Relaxed structures from a DFT study of N on O's site in Cu2O (Pn-3m)

They can include metastable forms, forms that only their symmetry keeps from distorting, and reference structures, such as a clean host or a free molecule. Many lattices were held, and may come from another functional. Learned potentials proposed many of the starting structures, and made any amorphous part.

A supercell with the defect (48 Cu, 1 N and 23 O atoms, charge -1), relaxed in r2SCAN:
72
Lattice="8.494 -4.247 -4.247 -8.494 -4.247 -4.247 4.247 4.247 -8.494" pbc="T T T"
Cu 2.14 -4.264 -14.848
N 3.185 -5.311 -13.81
O 3.205 -1.078 -13.79
O 7.433 -1.063 -13.799
Cu 2.144 -6.348 -12.759
Cu 4.227 -4.269 -12.764
Cu -0.008 -4.242 -12.736
Cu -2.121 -2.119 -12.736
Cu 2.125 -2.134 -12.732
Cu 6.369 -2.133 -12.742
Cu 4.254 -0.004 -12.736
Cu 8.496 -0.005 -12.733
O 1.036 -3.167 -11.662
O 5.304 -3.192 -11.683
O 9.553 1.061 -11.676
Cu 0.004 -6.365 -10.616
Cu -2.123 -4.242 -10.614
Cu 2.125 -4.238 -10.63
Cu -4.266 -2.107 -10.604
Cu -0.019 -2.11 -10.606
Cu 4.243 -2.131 -10.624
Cu 8.491 -2.124 -10.619
Cu -2.131 0.01 -10.63
Cu 2.128 0.003 -10.612
Cu 6.365 0.001 -10.612
Cu 0.004 2.124 -10.612
Cu 8.495 2.121 -10.616
O -1.062 -5.31 -9.551
O 3.205 -5.298 -9.575
O 3.195 -1.06 -9.554
O 7.424 -1.062 -9.555
O -1.081 -1.054 -9.55
Cu 2.143 -6.349 -8.513
Cu 0.002 -4.246 -8.492
Cu 4.253 -4.244 -8.501
Cu -2.129 -2.135 -8.486
Cu 2.126 -2.117 -8.492
Cu 6.364 -2.119 -8.494
Cu -0.011 -0.001 -8.497
Cu 4.25 0.008 -8.487
Cu 2.121 2.125 -8.491
O 1.08 -7.411 -7.465
O -3.165 -3.219 -7.414
O 1.064 -3.181 -7.43
O 5.306 -3.183 -7.43
O 1.05 1.054 -7.441
O 5.312 1.066 -7.429
Cu 0.013 -6.377 -6.38
Cu -6.363 -4.238 -6.372
Cu 2.125 -4.248 -6.37
Cu 6.372 -4.248 -6.377
Cu -4.232 -2.134 -6.379
Cu 0.007 -2.113 -6.369
Cu 4.243 -2.126 -6.37
Cu -2.121 0.002 -6.375
Cu 2.122 0.005 -6.37
Cu -2.103 -4.264 -6.349
O -5.306 -5.306 -5.309
O -1.053 -1.051 -5.305
O 3.183 -1.069 -5.311
Cu 8.499 -4.239 -4.26
Cu -4.241 -4.244 -4.248
Cu -2.117 -2.118 -4.247
Cu 2.126 -2.128 -4.249
Cu 6.371 -2.129 -4.242
Cu 0.011 0.015 -4.245
Cu 4.254 -0.015 -4.24
O -3.179 -3.18 -3.184
O 1.062 -3.181 -3.182
O 1.068 1.072 -3.181
Cu -0.003 -2.121 -2.126
O -1.064 -1.062 -1.069

A supercell with the defect (48 Cu, 1 N and 23 O atoms, charge -1), relaxed in HSE06:
72
Lattice="8.494 -4.247 -4.247 -8.494 -4.247 -4.247 4.247 4.247 -8.494" pbc="T T T"
Cu 4.244 -4.246 -16.982
Cu 0.004 -2.126 -14.859
Cu 4.256 -2.137 -14.863
Cu 2.14 -4.263 -14.848
N 3.187 -5.311 -13.806
O 3.211 -1.069 -13.784
O 7.435 -1.061 -13.799
Cu 2.141 -6.353 -12.758
Cu 4.231 -4.264 -12.759
Cu 0.013 -4.251 -12.746
Cu -2.126 -2.12 -12.739
Cu 2.133 -2.143 -12.739
Cu 6.369 -2.128 -12.742
Cu 4.261 0.002 -12.731
Cu 8.499 -0.003 -12.733
O 1.042 -3.168 -11.664
O 5.309 -3.186 -11.679
Cu 0.004 -6.365 -10.62
Cu 2.133 -4.244 -10.639
Cu -4.264 -2.11 -10.605
Cu -0.02 -2.116 -10.612
Cu 4.248 -2.127 -10.622
Cu 8.504 -2.122 -10.618
Cu -2.15 0 -10.627
Cu 2.124 0 -10.616
Cu 6.371 0.002 -10.613
Cu 0.003 2.125 -10.615
O -1.063 -5.311 -9.555
O 3.21 -5.29 -9.565
O -1.088 -1.065 -9.56
O 3.191 -1.062 -9.557
O 7.428 -1.064 -9.558
Cu -2.121 -6.375 -8.488
Cu 2.146 -6.347 -8.512
Cu -4.25 -4.241 -8.494
Cu 0.001 -4.249 -8.494
Cu 4.259 -4.237 -8.493
Cu -2.15 -2.132 -8.495
Cu 2.124 -2.121 -8.497
Cu 6.371 -2.12 -8.492
Cu -0.022 -0.011 -8.507
Cu 4.245 0.006 -8.49
Cu 2.123 2.126 -8.478
O 1.08 -7.405 -7.467
O 1.038 1.043 -7.453
O -3.166 -3.219 -7.406
O 1.064 -3.184 -7.432
O 5.313 -3.178 -7.423
O 5.311 1.061 -7.434
Cu -6.365 -4.241 -6.373
Cu 2.127 -4.247 -6.37
Cu 6.373 -4.245 -6.367
Cu -4.237 -2.122 -6.385
Cu 0.004 -2.12 -6.371
Cu 4.246 -2.119 -6.366
Cu -2.123 -0.001 -6.375
Cu 2.123 0.018 -6.37
Cu 6.367 0.002 -6.368
Cu -2.1 -4.264 -6.347
O -5.308 -5.307 -5.309
O -1.056 -1.057 -5.308
O 3.181 -1.063 -5.312
Cu -4.244 -4.245 -4.248
Cu -2.118 -2.121 -4.248
Cu 2.126 -2.119 -4.246
Cu 0.009 0.009 -4.249
O -3.181 -3.181 -3.185
O 1.067 -3.175 -3.177
O 5.307 -3.183 -3.182
O 1.063 1.066 -3.181
Cu 0.001 -2.118 -2.119
O -1.065 -1.064 -1.064

A supercell with the defect (48 Cu, 1 N and 23 O atoms, charge -1), relaxed in PBEsol:
72
Lattice="8.494 -4.247 -4.247 -8.494 -4.247 -4.247 4.247 4.247 -8.494" pbc="T T T"
Cu 2.142 -4.266 -14.846
N 3.184 -5.312 -13.808
O 3.209 -1.071 -13.787
O 7.435 -1.063 -13.797
Cu 2.143 -6.35 -12.761
Cu 4.223 -4.268 -12.764
Cu -2.122 -2.122 -12.738
Cu 2.129 -2.131 -12.733
Cu 6.371 -2.131 -12.739
Cu 4.259 0.003 -12.733
Cu 8.498 -0.002 -12.733
O 1.044 -3.172 -11.667
O 5.303 -3.192 -11.685
O 9.556 1.061 -11.674
Cu 0.003 -6.368 -10.617
Cu -2.123 -4.243 -10.617
Cu 2.128 -4.239 -10.627
Cu -4.271 -2.108 -10.604
Cu -0.017 -2.117 -10.613
Cu 4.245 -2.131 -10.624
Cu 8.484 -2.129 -10.624
Cu -2.131 0.006 -10.634
Cu 2.127 0.002 -10.614
Cu 6.365 0.003 -10.611
Cu 0.005 2.124 -10.612
O -1.062 -5.311 -9.554
O 3.208 -5.294 -9.567
O -1.083 -1.064 -9.559
O 3.194 -1.062 -9.557
O 7.425 -1.063 -9.557
Cu 0.006 -8.484 -8.505
Cu -2.123 -6.374 -8.488
Cu 2.146 -6.345 -8.505
Cu -4.24 -4.258 -8.485
Cu 0.003 -4.249 -8.493
Cu 4.257 -4.24 -8.493
Cu -2.13 -2.14 -8.489
Cu 2.127 -2.119 -8.494
Cu 6.364 -2.117 -8.493
Cu -0.017 -0.01 -8.505
Cu 4.249 0.006 -8.489
Cu 8.487 0.004 -8.491
Cu 2.116 2.121 -8.491
O 1.079 -7.409 -7.462
O -3.167 -3.215 -7.41
O 1.066 -3.183 -7.431
O 5.31 -3.179 -7.424
O 1.04 1.048 -7.448
O 5.309 1.066 -7.429
Cu 0.016 -6.37 -6.377
Cu -6.367 -4.239 -6.373
Cu 2.127 -4.248 -6.369
Cu 6.374 -4.247 -6.372
Cu -4.231 -2.131 -6.371
Cu 0.007 -2.116 -6.371
Cu 4.242 -2.121 -6.367
Cu -2.121 0.003 -6.377
Cu 2.117 0.005 -6.374
Cu -2.1 -4.256 -6.345
O -5.308 -5.306 -5.31
O -1.055 -1.054 -5.309
O 3.182 -1.061 -5.311
Cu -4.242 -4.245 -4.249
Cu -2.117 -2.12 -4.248
Cu 2.128 -2.123 -4.248
Cu 0.008 0.01 -4.248
O -3.18 -3.181 -3.184
O 1.064 -3.175 -3.179
O 1.065 1.07 -3.184
Cu -0.004 -2.119 -2.122
Cu 4.248 -2.124 -2.123
O -1.065 -1.062 -1.062

A supercell with the defect (48 Cu, 1 N and 23 O atoms, charge -1), relaxed in RPBE:
72
Lattice="8.494 -4.247 -4.247 -8.494 -4.247 -4.247 4.247 4.247 -8.494" pbc="T T T"
Cu 0.003 -2.127 -14.855
Cu 2.144 -4.269 -14.843
N 3.19 -5.315 -13.811
O 3.235 -1.101 -13.757
Cu 2.145 -6.348 -12.765
Cu 4.229 -4.273 -12.768
Cu 2.12 -2.143 -12.722
Cu 6.372 -2.128 -12.745
Cu 4.272 0.004 -12.722
Cu 8.5 0.002 -12.73
O 1.011 -3.165 -11.661
O 5.311 -3.199 -11.692
O 1.06 1.063 -11.671
O 9.559 1.059 -11.665
Cu -2.148 0.021 -10.65
Cu 0.003 -6.361 -10.622
Cu 2.12 -4.227 -10.639
Cu -0.046 -2.108 -10.604
Cu 4.254 -2.136 -10.63
Cu 8.48 -2.139 -10.634
Cu 2.12 -0.005 -10.611
Cu 6.367 0.003 -10.614
O -1.066 -5.312 -9.552
O 3.234 -5.263 -9.597
O -1.132 -1.065 -9.559
O 3.197 -1.069 -9.565
O 7.424 -1.073 -9.565
O 3.185 3.179 -9.539
Cu 0.013 -8.476 -8.507
Cu -2.117 -6.378 -8.48
Cu 2.17 -6.316 -8.535
Cu -4.234 -4.259 -8.477
Cu 0 -4.246 -8.496
Cu 4.271 -4.228 -8.491
Cu -2.147 -2.156 -8.474
Cu 2.12 -2.115 -8.502
Cu 6.366 -2.121 -8.49
Cu -0.041 -0.022 -8.517
Cu 4.245 0.001 -8.494
Cu 8.477 -0.001 -8.495
Cu 2.112 2.114 -8.486
Cu 6.363 2.127 -8.495
O 1.097 -7.379 -7.498
O 1.024 1.033 -7.465
O -3.149 -3.251 -7.38
O 1.06 -3.176 -7.435
O 5.318 -3.177 -7.406
O 5.305 1.062 -7.433
Cu 0.03 -6.375 -6.382
Cu 4.246 -6.362 -6.368
Cu 6.381 -4.252 -6.359
Cu -6.363 -4.232 -6.378
Cu 2.131 -4.235 -6.375
Cu -4.216 -2.135 -6.375
Cu 0 -2.121 -6.364
Cu 4.245 -2.113 -6.361
Cu -2.12 -0.005 -6.374
Cu 2.112 0.012 -6.383
Cu 6.363 -0.001 -6.368
Cu 4.222 2.134 -6.361
Cu -2.076 -4.287 -6.316
O -5.312 -5.304 -5.311
O 3.186 -5.298 -5.305
O -1.058 -1.059 -5.298
O 3.184 -1.042 -5.316
Cu 2.134 -2.11 -4.253
Cu -4.246 -4.247 -4.246
Cu -2.115 -2.127 -4.235
Cu 0.007 0.011 -4.245
O 1.074 -3.159 -3.178
O 1.067 1.077 -3.188
Cu 0 -2.113 -2.115
